Relaxed structures from a DFT study of interstitial H in amorphous In-Ga-Zn oxide (In:Ga:Zn = 1:3:6)

They can include metastable forms and reference structures, such as a clean host or a free molecule. Learned potentials proposed many of the starting structures, and made any amorphous part.

A periodic cell (Ga21In7O84Zn42), relaxed in r2SCAN:
154
Lattice="12.5908 0 0 0 12.5908 0 0 0 12.5908" pbc="T T T"
O 2.768 7.55 0.142
O 0.409 11.586 0.07
O 7.711 7.373 0.25
Zn 1.69 0.662 0.433
Ga 1.266 6.554 0.354
O 11.158 4.316 0.656
Zn 0.268 3.426 0.84
O 10.727 9.28 0.774
Zn 10.658 7.298 1.143
O 7.725 0.33 1.214
Ga 9.523 0.835 1.204
O 1.617 4.939 1.159
Ga 11.778 10.784 1.219
O 3.42 1.968 1.299
Zn 8.989 10.233 1.347
Zn 4.671 10.999 1.387
Ga 6.523 3.333 1.519
O 8.283 3.994 1.484
O 5.441 9.133 1.491
O 10.286 11.801 1.5
O 0.042 7.073 1.707
Zn 2.905 3.703 1.808
O 5.774 5.013 1.753
In 7.63 6.084 1.822
O 2.9 10.245 1.763
In 3.558 8.319 1.871
O 1.747 0.197 2.428
O 9.622 6.277 2.369
Zn 10.057 3.914 2.469
O 9.911 1.866 2.684
O 0.987 3.049 2.696
O 0.122 10.307 2.734
Zn 0.274 5.266 2.755
Zn 6.738 0.426 2.875
O 4.956 12.172 2.894
Zn 3.579 1.024 2.971
O 6.311 2.309 3.002
O 8.063 10.153 3.042
Ga 1.799 11.015 3.002
Zn 12.414 8.443 3.204
Zn 6.514 8.97 3.2
Zn 0.489 1.361 3.288
Zn 4.847 5.629 3.338
O 3.465 6.966 3.352
O 6.738 7.019 3.533
O 3.753 3.902 3.595
O 11.286 4.652 3.759
O 10.728 8.053 4.1
Ga 10.27 6.215 4.187
Ga 10.113 1.105 4.334
Zn 2.061 3.627 4.401
O 1.226 5.434 4.469
O 11.904 0.966 4.623
In 5.321 2.928 4.691
O 5.446 9.58 4.677
O 2.553 10.999 4.682
Ga 8.352 10.961 4.651
O 7.292 12.525 4.703
Ga 2.248 6.919 4.756
O 1.063 8.287 4.75
O 4.022 1.233 4.944
O 8.771 5.244 4.9
In 4.658 11.483 4.87
O 9.951 11.896 5.017
Ga 7.193 6.126 5.099
O 5.69 5.003 5.165
O 9.161 2.122 5.546
Zn 12.382 4.746 5.738
O 1.165 3.094 5.944
Zn 1.56 9.85 5.865
O 11.148 6.2 6.001
Ga 7.736 1.098 6.121
In 11.353 8.206 6.093
O 7.988 9.942 6.116
O 12.233 10.048 6.238
Zn 12.228 1.941 6.262
Zn 9.547 4.03 6.253
O 3.181 6.696 6.295
Zn 6.247 8.903 6.278
Ga 11.268 11.593 6.334
O 6.355 2.312 6.424
O 7.192 7.14 6.616
Zn 4.485 5.262 6.652
O 11.272 3.471 6.936
O 5.085 11.844 6.871
O 12.306 0.253 7.177
In 4.144 1.228 7.15
O 3.848 3.441 7.363
Zn 1.944 3.565 7.635
O 9.779 8.242 7.626
O 2.303 9.291 7.63
O 8.045 0.302 7.731
O 4.941 8.871 7.741
Ga 8.905 9.895 7.697
O 9.017 5.067 7.948
Ga 8.548 6.86 7.877
Ga 3.526 7.65 7.856
Zn 3.737 10.732 7.948
O 10.291 11.094 7.872
O 2.686 12.494 7.924
Zn 6.504 2.83 8.337
O 0.898 5.029 8.399
O 4.542 6.104 8.412
Ga 1.03 0.353 8.463
Zn 12.098 3.662 8.664
In 6.378 12.166 8.721
O 5.301 1.4 8.916
O 1.018 2.167 8.935
O 7.587 10.133 8.962
Zn 1.272 8.934 9.171
Zn 4.198 4.209 9.252
Zn 8.909 0.939 9.434
O 8.152 2.69 9.433
Zn 5.914 9.192 9.413
Ga 9.23 4.174 9.528
O 7.762 7.162 9.53
O 2.491 7.365 9.525
Ga 11.131 11.564 9.476
O 6.049 4.346 9.62
Zn 6.01 6.377 9.625
O 4.94 10.95 9.562
O 0.405 11.627 9.65
O 10.754 0.732 9.756
Ga 1.713 5.672 9.907
O 10.956 3.847 10.196
O 2.739 4.195 10.441
O 10.315 10.403 10.616
O 7.616 12.457 10.592
Zn 1.951 2.415 10.685
O 0.22 9.065 10.698
Zn 8.454 10.575 10.656
O 5.351 8.047 10.867
Zn 3.855 11.794 10.868
Zn 6.946 3.408 11.02
O 2.721 10.196 10.959
Zn 3.425 8.356 11.089
Zn 11.426 1.788 11.192
O 8.507 4.725 11.174
Ga 0.984 10.671 11.206
O 0.587 6.04 11.314
Zn 8.549 6.736 11.256
O 2.924 0.828 11.397
Zn 11.029 8.774 11.352
Zn 11.401 5.308 11.509
O 10.434 6.986 11.726
O 0.531 2.076 12.089
O 9.825 1.781 12.287
Ga 6.998 12.151 12.306
Zn 4.528 1.496 12.397
Zn 6.403 8.683 12.429
O 7.629 10.339 12.426
O 6.126 2.563 12.474
Zn 9.428 3.636 12.51
O 5.164 12.122 12.46
